Relaxed surfaces of CaBe2N2F6H6 (P-3)

Miller indices refer to the conventional cell with roughly a = 5.8 Å, c = 5.5 Å. A slab's termination, or an adsorbate's site, needn't be the most stable one. Unless it was free, the lattice is the bulk crystal's, which may come from another functional.

A (01-11) slab (8 Be, 4 Ca, 24 F, 24 H and 8 N atoms), relaxed in r2SCAN+rVV10:
68
Lattice="5.8825 0 0 -2.9412 7.3507 0 0 0 30.0574" pbc="T T F"
H 2.563 0.693 7.452
F 2.77 6.855 7.968
H 3.945 0.03 8.067
N 2.989 0.331 8.299
H -0.494 6.852 8.541
Be 2.947 6.15 9.271
F 4.188 2.41 9.448
F -1.563 5.374 9.375
F 1.612 2.272 9.5
Be 2.956 1.5 9.589
Ca -0.001 3.808 9.649
F 1.742 5.186 9.588
H 0.565 0.798 10.29
N -2.925 7.337 10.566
H 4.958 0.322 10.764
F 3.018 0.741 10.954
H 2.622 4.388 11.159
H -2.537 7.01 11.448
F -0.067 3.405 11.794
H 3.86 3.654 11.933
N 2.934 4.052 12.071
H 2.325 3.275 12.318
F -1.706 6.189 13.048
Ca 2.939 0.309 13.168
Be 0.002 2.682 13.167
F 1.629 6.105 13.153
F 4.644 1.779 13.35
F 1.31 1.866 13.269
Be 2.938 5.29 13.29
H 0.562 4.723 14.094
N -0.002 3.923 14.374
H -0.941 4.279 14.549
F 3.016 4.609 14.68
H 5.519 0.789 14.787
H 0.364 3.61 15.27
F -0.075 7.141 15.377
H 0.941 0.121 15.509
N 0.002 0.476 15.684
H 2.379 7.027 15.964
F 1.239 2.62 16.708
F 4.573 2.533 16.788
Be 0.004 6.46 16.767
Be -0.002 1.717 16.891
Ca 2.943 4.09 16.889
F 1.312 5.645 16.904
F -1.235 5.561 17.009
H 3.558 1.125 17.74
N 2.949 0.347 17.987
H 2.022 0.745 18.124
F 0.067 0.994 18.263
H -0.404 4.739 18.609
H 3.261 0.011 18.898
F 2.864 3.658 19.104
H 0.924 4.077 19.294
N -0.017 4.413 19.491
H -0.565 3.601 19.768
Ca 0.001 0.591 20.408
Be 2.926 2.899 20.468
F 1.2 6.564 20.469
F 1.694 1.989 20.609
F 4.271 2.127 20.558
F -1.379 6.376 20.682
Be -0.006 5.6 20.786
H 3.435 4.898 21.516
N 2.894 4.068 21.759
H 1.937 4.369 21.99
F 0.171 4.895 22.089
H 3.32 3.706 22.605

A (01-12) slab (10 Be, 5 Ca, 30 F, 30 H and 10 N atoms), relaxed in r2SCAN+rVV10:
85
Lattice="5.8825 0 0 0 11.4844 0 0 0 30.3365" pbc="T T F"
H 2.75 10.769 7.522
H 3.886 9.968 8.39
N 2.964 10.386 8.435
H 2.307 9.637 8.627
F 1.588 0.867 9.597
F 4.176 0.968 9.592
Be 2.914 0.11 9.776
F 2.737 5.573 9.759
H 5.331 6.734 9.877
H 0.954 6.117 10.194
Ca 5.858 2.149 10.476
N 0.013 6.266 10.579
F 4.281 3.736 10.717
H 5.468 5.346 10.682
Be 2.914 4.537 10.829
F 1.697 3.527 10.869
F 2.963 10.713 11.012
Be 0.016 7.143 12.112
F 1.243 8.061 12.129
H 2.577 2.344 12.203
F 4.554 7.906 12.2
H 3.429 6.238 12.34
F 5.789 1.147 12.391
N 2.947 5.34 12.395
H 3.852 1.453 12.718
H 2.011 5.547 12.742
Ca 2.928 9.372 12.81
H 2.339 0.946 13.026
N 2.924 1.779 12.977
H 3.412 4.81 13.131
F 0.109 6.057 13.227
F 4.634 10.682 13.525
F 1.313 10.815 13.485
Be 5.872 0.114 13.565
Be 2.943 2.659 14.483
F 4.184 3.584 14.461
H 5.503 9.296 14.534
F 1.628 3.468 14.56
F 2.85 8.148 14.706
N 5.869 1.029 15.036
H 0.544 1.878 14.968
H 0.947 8.467 15.008
Ca 0 4.89 15.168
H 4.936 1.313 15.328
N 0.013 8.751 15.3
H 5.338 7.902 15.368
F 3.032 1.632 15.63
H 0.379 0.485 15.803
F 4.255 6.313 15.777
F 1.698 6.197 15.875
Be 2.939 7.122 15.854
Be 0.011 9.667 16.772
F 1.248 10.583 16.811
F 4.57 10.45 16.852
F 5.773 3.724 17.109
H 2.471 4.97 17.206
H 3.544 8.835 17.311
N 2.959 8.001 17.359
Ca 2.954 0.408 17.526
H 3.872 4.233 17.595
H 2.03 8.328 17.619
N 2.935 4.44 17.942
F 0.093 8.634 17.945
H 2.454 3.543 17.996
F 1.329 1.874 18.137
H 3.306 7.437 18.133
F 4.639 1.72 18.207
Be 5.866 2.638 18.225
F 2.92 10.551 19.325
Be 2.968 5.244 19.508
F 4.186 6.253 19.468
F 1.601 6.044 19.62
H 0.414 4.435 19.655
N 5.869 3.515 19.758
Ca 0.025 7.632 19.86
H 4.929 3.663 20.143
H 0.551 3.047 20.459
F 3.146 4.207 20.577
Be 2.968 9.67 20.56
F 1.707 8.812 20.744
F 4.294 8.914 20.739
H 3.575 0.143 21.71
N 2.918 10.878 21.901
H 1.996 11.297 21.946
H 3.132 10.496 22.814

A (0001) slab (4 Be, 2 Ca, 12 F, 12 H and 4 N atoms), relaxed in r2SCAN+rVV10:
34
Lattice="5.8825 0 0 -2.9412 5.0944 0 0 0 27.8507" pbc="T T F"
H 3.088 0.757 7.501
H 2.053 2.042 7.501
H 3.683 2.295 7.501
N 2.941 1.698 7.843
Be 2.941 1.698 9.687
F 1.675 0.915 9.996
F 4.252 0.993 9.996
F 2.896 3.186 9.996
Ca 0 0 11.217
F 0.09 1.921 12.398
F -1.323 4.056 12.398
F 1.233 4.212 12.398
H 3.349 0.845 12.864
H 1.999 1.771 12.864
H 3.476 2.478 12.864
Be 0 3.396 12.861
N 2.941 1.698 13.244
N 0 3.396 14.607
Be 2.941 1.698 14.99
H -0.535 2.616 14.987
H 0.943 3.323 14.987
H -0.408 4.249 14.987
F 1.708 0.883 15.453
F 4.264 1.038 15.453
F 2.852 3.174 15.453
Ca 0 0 16.634
F 0.045 1.908 17.854
F -1.311 4.101 17.854
F 1.266 4.179 17.854
Be 0 3.396 18.164
N 0 3.396 20.008
H -0.742 2.799 20.35
H 0.888 3.053 20.35
H -0.146 4.337 20.35
